Relaxed surfaces of Sr3Ga2O6 (R-3m)

Miller indices refer to the conventional cell with roughly a = 11.5 Å, c = 14.0 Å. A slab's termination, or an adsorbate's site, needn't be the most stable one. Unless it was free, the lattice is the bulk crystal's, which may come from another functional.

A (10-11) slab (12 Ga, 36 O and 18 Sr atoms), relaxed in r2SCAN with the first 28 atoms held:
66
Lattice="8.1185 0 0 -0.0153 8.1184 0 0 0 31.6368" pbc="T T F"
O 1.686 1.689 12.102
Ga 5.824 2.045 13.554
Ga 2.034 5.828 13.554
Ga 2.233 2.237 13.747
Sr 6.104 6.116 13.842
O 4.029 1.851 13.94
O 1.844 4.032 13.94
O 6.367 0.405 14.096
O 6.371 3.689 14.105
O 0.393 6.368 14.096
O 3.677 6.378 14.105
O 1.69 1.693 15.386
Sr 4.021 4.029 15.818
Sr 8.08 4.029 15.818
Sr 4.013 8.088 15.818
Sr 8.073 8.088 15.818
O 6.352 6.364 16.251
O 4.365 1.679 17.531
O 7.649 1.689 17.541
O 1.671 4.368 17.531
O 1.675 7.652 17.541
O 6.198 4.025 17.697
O 4.013 6.206 17.697
Sr 1.938 1.942 17.794
Ga 5.809 5.82 17.89
Ga 6.008 2.229 18.083
Ga 2.218 6.012 18.083
O 6.356 6.368 19.534
Sr 7.613 4.272 8.156
Sr 4.258 7.621 8.156
O 6.072 6.083 8.266
O 7.563 1.968 8.974
O 1.954 7.567 8.974
O 4.406 1.38 9.585
Sr 1.831 1.834 9.617
O 1.372 4.408 9.585
Ga 6.034 2.148 9.976
Ga 5.688 5.699 10.032
Ga 2.137 6.038 9.976
O 6.264 3.983 10.175
O 3.971 6.272 10.175
O 6.448 6.461 11.501
Sr 4.141 0.025 11.816
O 6.28 1.687 11.765
Sr 0.017 4.141 11.816
O 1.675 6.283 11.765
Sr 8.06 8.075 12.115
Sr 8.052 8.067 19.566
O 6.419 1.911 19.879
Sr 8.017 3.893 19.891
O 1.899 6.423 19.879
Sr 3.878 8.024 19.891
O 1.536 1.539 20.143
O 4.025 1.853 21.462
O 1.845 4.029 21.462
Ga 5.856 2.04 21.638
Ga 2.212 2.216 21.644
Ga 2.029 5.86 21.638
Sr 6.209 6.221 21.999
O 6.124 3.763 22.232
O 3.752 6.131 22.232
O 6.577 0.553 22.399
O 0.541 6.578 22.399
Sr 3.857 3.865 23.127
O 2.018 2.022 23.439
Sr 0.408 0.409 23.64

A (01-12) slab (12 Ga, 36 O and 18 Sr atoms), relaxed in r2SCAN with the first 24 atoms held:
66
Lattice="8.1185 0 0 0 11.492 0 0 0 27.765" pbc="T T F"
O 1.69 1.525 11.927
O 1.69 9.967 11.927
O 6.371 3.843 12.43
O 6.371 7.649 12.43
O 1.844 4.203 12.555
O 1.844 7.289 12.555
O 4.365 0 13.435
O 7.649 0 13.449
Ga 2.034 5.746 13.551
Sr 1.938 0 13.807
Sr 4.021 2.873 13.883
Sr 8.08 2.873 13.883
Sr 4.021 8.619 13.883
Sr 8.08 8.619 13.883
Sr 6.104 5.746 13.958
Ga 6.008 0 14.214
O 0.393 5.746 14.316
O 3.677 5.746 14.33
O 6.198 1.543 15.21
O 6.198 9.949 15.21
O 1.671 1.903 15.335
O 1.671 9.589 15.335
O 6.352 4.221 15.838
O 6.352 7.271 15.838
O 7.69 6.005 7.639
O 4.321 5.862 7.694
Sr 1.895 5.214 8.02
Ga 6.026 5.551 8.374
Sr 7.895 8.244 8.442
Sr 4.06 7.993 8.585
O 6.076 7.116 9.543
O 1.843 7.698 9.465
O 6.309 4.228 9.575
O 1.448 3.929 9.767
O 6.793 9.708 9.952
O 6.12 1.292 10.524
Ga 5.755 3.031 10.845
Ga 5.917 8.422 10.894
O 4.09 8.913 10.895
Sr 8.011 0.059 11.063
Sr 4.081 0.213 11.089
Ga 2.228 3.088 11.148
Sr 7.96 5.338 11.056
Ga 2.251 8.427 11.163
O 4.005 2.748 11.354
O 4.037 8.494 16.411
Ga 5.791 2.681 16.602
Ga 5.814 8.834 16.617
Sr 0.031 5.805 16.702
Sr 3.961 5.959 16.676
Sr 0.082 11.084 16.709
Ga 2.125 2.676 16.871
O 3.952 3.167 16.87
Ga 2.287 8.777 16.92
O 1.922 7.038 17.241
O 1.249 3.962 17.813
O 6.594 9.675 17.998
O 1.966 1.37 18.222
O 1.733 9.974 18.19
O 6.199 1.952 18.3
Sr 3.982 2.246 19.18
Sr 0.147 2.498 19.323
Ga 2.016 11.297 19.391
Sr 6.147 10.96 19.745
O 3.721 0.116 20.071
O 0.352 0.259 20.126

A (10-11) slab (12 Ga, 36 O and 18 Sr atoms), relaxed in r2SCAN with the first 26 atoms held:
66
Lattice="8.1185 0 0 -0.0153 8.1184 0 0 0 30.1849" pbc="T T F"
Sr 1.953 1.957 11.94
Ga 5.824 5.835 12.035
Ga 6.024 2.245 12.228
Ga 2.233 6.028 12.228
O 6.371 6.383 13.68
O 6.213 1.856 14.023
Sr 8.088 4.036 14.023
O 1.844 6.217 14.023
Sr 4.021 8.095 14.023
Sr 8.08 8.095 14.023
O 1.686 1.689 14.366
Ga 5.824 2.045 15.818
Ga 2.034 5.828 15.818
Ga 2.233 2.237 16.011
Sr 6.104 6.116 16.107
O 4.029 1.851 16.204
O 1.844 4.032 16.204
O 6.367 0.405 16.36
O 6.371 3.689 16.37
O 0.393 6.368 16.36
O 3.677 6.378 16.37
O 1.69 1.693 17.65
Sr 4.021 4.029 18.083
Sr 8.08 4.029 18.083
Sr 4.013 8.088 18.083
Sr 8.073 8.088 18.083
Sr 6.24 6.252 7.75
O 6.464 0.514 8.044
Ga 5.83 2.125 8.006
Ga 2.114 5.834 8.006
O 0.502 6.465 8.044
Ga 2.328 2.332 8.083
O 6.289 3.811 8.27
O 3.799 6.296 8.27
O 4.096 2.063 8.507
O 2.055 4.1 8.507
O 1.572 1.575 9.501
Sr 4.273 4.281 9.94
Sr 8.029 8.045 9.934
Sr 8.057 3.922 10.023
Sr 3.907 8.064 10.023
O 6.285 6.296 10.276
O 7.629 1.732 11.542
O 1.718 7.632 11.542
O 4.395 1.529 11.786
O 6.15 4.032 11.789
O 1.521 4.398 11.786
O 4.021 6.158 11.789
O 6.278 6.29 18.507
O 4.482 1.949 19.483
O 1.94 4.486 19.483
O 7.702 1.753 19.731
O 1.739 7.705 19.731
Sr 2.054 2.058 20.046
O 6.414 4.093 20.221
Ga 5.845 5.856 20.243
O 4.08 6.422 20.221
Ga 6.06 2.251 20.398
Ga 2.24 6.064 20.398
O 6.462 6.474 21.843
Sr 0.075 0.075 21.859
O 6.037 1.524 22.078
Sr 8.09 4.278 22.09
O 1.513 6.04 22.078
Sr 4.263 8.099 22.09
O 1.74 1.743 22.355

A (21-31) slab (18 Ga, 54 O and 27 Sr atoms), relaxed in r2SCAN with the first 36 atoms held:
99
Lattice="8.1185 0 0 -0.0459 18.1397 0 0 0 26.2534" pbc="T T F"
O 1.69 8.587 11.287
O 4.013 13.657 11.333
Ga 2.049 4.205 11.431
Sr 6.119 4.591 11.56
O 6.183 17.989 11.604
O 0.408 4.931 11.674
O 3.692 4.944 11.678
Ga 5.809 13.398 11.678
Ga 2.218 13.657 11.765
O 1.671 11.94 12.008
O 1.656 17.994 11.985
O 6.198 11.707 12.309
Sr 4.029 7.239 12.445
Sr 8.088 7.239 12.445
Sr 4.006 16.309 12.445
Sr 8.065 16.309 12.445
O 1.859 2.772 12.58
O 6.386 2.539 12.882
O 6.356 14.624 12.904
Ga 5.839 0.822 13.124
Ga 2.248 1.081 13.211
O 4.365 9.535 13.211
O 7.649 9.548 13.216
Sr 1.938 9.887 13.329
O 1.829 14.629 13.285
Ga 6.008 10.274 13.458
O 4.044 0.822 13.556
O 6.367 5.891 13.603
O 1.69 7.621 14.18
Sr 4.036 3.609 14.261
Sr 8.096 3.609 14.261
Sr 8.073 12.679 14.261
O 6.337 17.738 14.342
O 1.705 1.327 14.92
O 4.029 6.397 14.967
Ga 2.018 15.085 15.065
O 0.444 12.294 7.696
O 3.725 12.228 7.844
O 4.095 3.056 7.931
Sr 6.159 11.511 7.893
O 5.871 6.861 7.988
Ga 2.057 11.6 8.004
O 1.78 7.031 8.502
Ga 5.634 2.415 8.607
Ga 2.525 2.606 8.695
Sr 3.821 5.772 8.714
O 6.189 0.767 8.774
O 1.556 1.196 8.904
Sr 8.039 14.372 8.934
Sr 7.936 5.745 8.98
Sr 4.047 14.315 9.11
O 2.02 10.228 9.152
O 6.701 3.566 9.402
Ga 5.784 8.037 9.369
O 6.178 9.859 9.445
O 1.94 4.079 9.504
Ga 2.232 8.394 9.56
O 7.611 16.553 9.697
Sr 1.955 17.218 9.731
O 6.214 13.186 9.799
O 4.355 16.58 9.781
Ga 5.987 17.409 9.848
O 4.024 8.153 10.009
O 1.802 14.682 10.244
O 6.475 6.953 10.69
Sr 8.01 1.736 10.766
Sr 4.108 10.638 10.829
Sr 8.079 10.531 10.87
O 3.615 15.899 14.899
O 6.548 11.065 15.063
Ga 5.821 6.173 15.296
Sr 5.96 15.221 15.321
O 0.344 15.756 15.412
Ga 2.229 6.473 15.471
O 1.635 4.713 15.664
O 1.569 13.434 15.769
O 6.293 4.444 15.96
O 2.063 10.578 16.141
Sr 4.011 17.86 16.243
Sr 7.943 9.253 16.338
O 4.312 12.745 16.262
Sr 8.01 17.945 16.281
O 4.397 2.321 16.505
O 6.643 7.233 16.487
Sr 3.829 8.906 16.633
Ga 5.799 11.729 16.653
Ga 6.037 2.851 16.805
Ga 2.6 12.251 16.758
Sr 1.998 2.178 17.136
O 1.783 7.319 17.069
O 6.778 13.236 17.127
O 7.65 2.319 17.208
Sr 0.075 5.669 17.364
O 5.669 16.3 17.355
O 5.687 10.132 17.483
O 1.964 18.062 17.491
Sr 0.508 14.494 17.729
Sr 4.664 14.289 18.199
O 2.451 13.218 18.343

A (11-20) slab (12 Ga, 36 O and 18 Sr atoms), relaxed in r2SCAN with the first 27 atoms held:
66
Lattice="8.1185 0 0 -0.0306 11.4704 0 0 0 26.9101" pbc="T T F"
Sr 0 0 11.921
Sr 4.059 0 11.921
O 4.396 2.42 11.921
O 7.68 2.434 11.921
Sr 1.969 2.792 11.921
Ga 6.039 3.199 11.921
Sr -0.015 5.735 11.921
Ga 2.049 8.271 11.921
Sr 6.119 8.679 11.921
O 0.408 9.036 11.921
O 3.692 9.05 11.921
O 1.72 0.912 13.446
O 6.367 10.559 13.446
O 6.229 4.195 13.464
O 1.859 7.276 13.464
O 1.701 4.32 13.824
O 6.386 7.15 13.824
O 4.059 0 14.58
Ga 5.839 5.599 14.598
Ga 2.248 5.872 14.598
Sr -0.008 2.868 14.794
Sr 4.052 2.868 14.794
Sr -0.023 8.603 14.794
Sr 4.036 8.603 14.794
Ga 2.264 0.136 14.989
O 4.044 5.735 15.008
Ga 5.824 11.334 14.989
Sr 5.01 2.751 7.555
O 6.532 4.469 7.911
O 6.025 9.67 7.93
O 6.704 1.332 8.134
O 4.077 0.676 8.501
O 2.144 9.774 8.616
Ga 5.816 11.304 8.7
O 4.078 5.844 8.82
Sr 4.245 8.496 8.944
Ga 2.479 0.003 8.956
Sr 8.035 8.869 9.073
Ga 5.947 5.566 9.222
Sr 7.977 2.899 9.31
Ga 2.617 5.723 9.799
O 6.439 7.204 9.899
O 1.574 0.977 10.133
O 1.516 4.446 10.24
O 1.87 7.261 10.332
O 6.012 10.762 10.483
O 6.39 4.477 10.643
O 6.373 1.428 15.797
O 1.673 10.053 15.775
O 1.827 1.632 15.957
O 1.618 6.673 16.11
O 6.371 10.014 16.197
O 6.386 4.921 16.263
O 4.408 8.161 17.235
Sr 0.214 0.083 17.256
O 3.689 3.236 17.395
Ga 6.068 8.696 17.423
Sr 3.749 5.725 17.509
Sr 6.116 2.966 17.632
Ga 2.103 2.295 17.745
O 0.414 3.184 17.705
Sr 0.283 5.719 17.852
O 7.661 8.241 17.959
Sr 2.061 8.639 18.096
O 1.895 0.72 18.634
O 2.164 6.563 18.926

A (10-10) slab (24 Ga, 72 O and 36 Sr atoms), relaxed in r2SCAN with the first 51 atoms held:
132
Lattice="11.492 0 0 0 14.0351 0 0 0 28.6699" pbc="T T F"
O 3.087 2.339 11.898
Sr 5.746 2.339 11.898
O 8.405 2.339 11.898
Sr 0 5.941 11.898
Sr 0 9.357 11.898
Sr 5.746 9.357 11.898
Sr 0 12.773 11.898
Ga 5.746 6.094 12.124
O 4.203 7.018 12.542
O 7.289 7.018 12.542
O 1.525 7.62 12.779
O 9.967 7.62 12.779
O 5.746 4.511 13.018
O 1.903 13.868 12.997
O 9.589 13.868 12.997
Ga 2.678 1.416 13.444
Ga 8.814 1.416 13.444
O 5.746 12.299 13.454
Sr 2.873 4.678 13.557
Sr 8.619 4.678 13.557
Sr 2.873 11.696 13.557
Sr 8.619 11.696 13.557
Ga 3.068 7.941 13.67
Ga 8.424 7.941 13.67
O 0 11.093 13.659
O 0 4.846 14.096
O 3.843 9.524 14.117
O 7.649 9.524 14.117
O 4.221 1.737 14.335
O 7.271 1.737 14.335
O 1.543 2.339 14.571
O 9.949 2.339 14.571
Ga 0 3.262 14.99
Sr 0 0 15.216
Sr 5.746 0 15.216
Sr 5.746 3.416 15.216
Sr 0 7.018 15.216
O 2.659 7.018 15.216
O 8.833 7.018 15.216
Sr 5.746 10.619 15.216
Ga 0 10.773 15.441
O 1.543 11.696 15.86
O 9.949 11.696 15.86
O 4.221 12.299 16.096
O 7.271 12.299 16.096
O 3.843 4.511 16.315
O 7.649 4.511 16.315
O 0 9.19 16.335
O 0 2.942 16.772
Ga 3.068 6.094 16.762
Ga 8.424 6.094 16.762
O 9.639 6.818 8.128
O 4.04 6.818 8.153
Sr 5.504 8.503 8.479
Sr 5.775 1.315 8.643
Sr 10.729 4.723 8.633
Ga 11.047 7.727 8.709
O 8.876 12.108 8.777
O 2.447 12.15 8.797
Sr 11.448 11.608 8.86
Sr 4.859 4.876 9.001
O 9.588 2.307 9.134
O 3.781 2.312 9.195
O 0.074 9.308 9.171
Ga 11.209 1.73 9.649
O 6.796 3.185 9.614
O 0.513 6.466 9.623
O 0.848 3.101 9.747
O 0.097 0.046 9.871
O 7.46 9.273 9.899
Ga 8.4 10.841 10.032
O 4.054 9.479 10.079
Ga 3.037 11.011 10.113
Sr 2.817 7.285 10.194
Ga 2.627 3.213 10.342
Ga 8.475 3.29 10.336
O 5.956 6.486 10.315
Sr 8.305 7.066 10.316
Sr 2.749 14.01 10.308
Sr 8.589 13.756 10.485
O 6.076 0.232 10.682
O 9.398 4.824 10.763
O 3.005 4.903 10.837
O 9.896 11.137 11.128
O 4.074 12.185 11.215
O 1.594 11.072 11.256
O 7.269 11.722 11.294
Ga 5.758 12.687 11.661
Sr 8.619 9.259 16.682
Sr 8.73 2.329 16.753
Sr 2.537 2.472 16.827
Sr 2.597 9.232 16.757
Ga 2.671 12.647 16.937
O 9.828 0.181 17.01
Ga 8.835 12.695 16.973
O 6.333 1.591 17.199
O 1.899 0.213 17.332
O 10.142 6.265 17.34
O 6.166 9.714 17.454
O 4.22 7.377 17.576
O 7.326 7.083 17.846
O 1.648 6.427 17.868
Ga 5.829 8.133 18.243
Sr 5.712 11.948 18.154
O 3.171 11.845 18.577
Sr 5.657 5.162 18.673
Sr 11.284 8.025 18.729
Sr 11.31 0.909 18.751
Sr 11.283 4.704 18.799
O 8.341 12.272 18.76
Ga 5.841 1.414 18.92
O 4.233 2.353 19.024
O 9.189 9.303 19.09
O 9.729 2.705 19.205
O 1.77 9.48 19.275
Ga 1.664 11.236 19.476
O 1.568 2.47 19.622
Sr 2.959 0.134 19.714
O 5.376 13.799 19.659
Ga 8.59 10.768 19.844
Ga 3.025 3.436 19.87
Sr 3.15 7.341 19.904
O 5.573 7.57 19.944
Ga 8.232 3.218 19.971
O 0.909 12.732 20.016
O 7.514 4.798 20.071
O 3.618 5.033 20.139
O 7.125 1.814 20.234
O 10.615 6.458 20.274
Sr 8.361 7.044 20.265
Sr 7.454 13.51 20.86
O 7.874 11.273 21.345
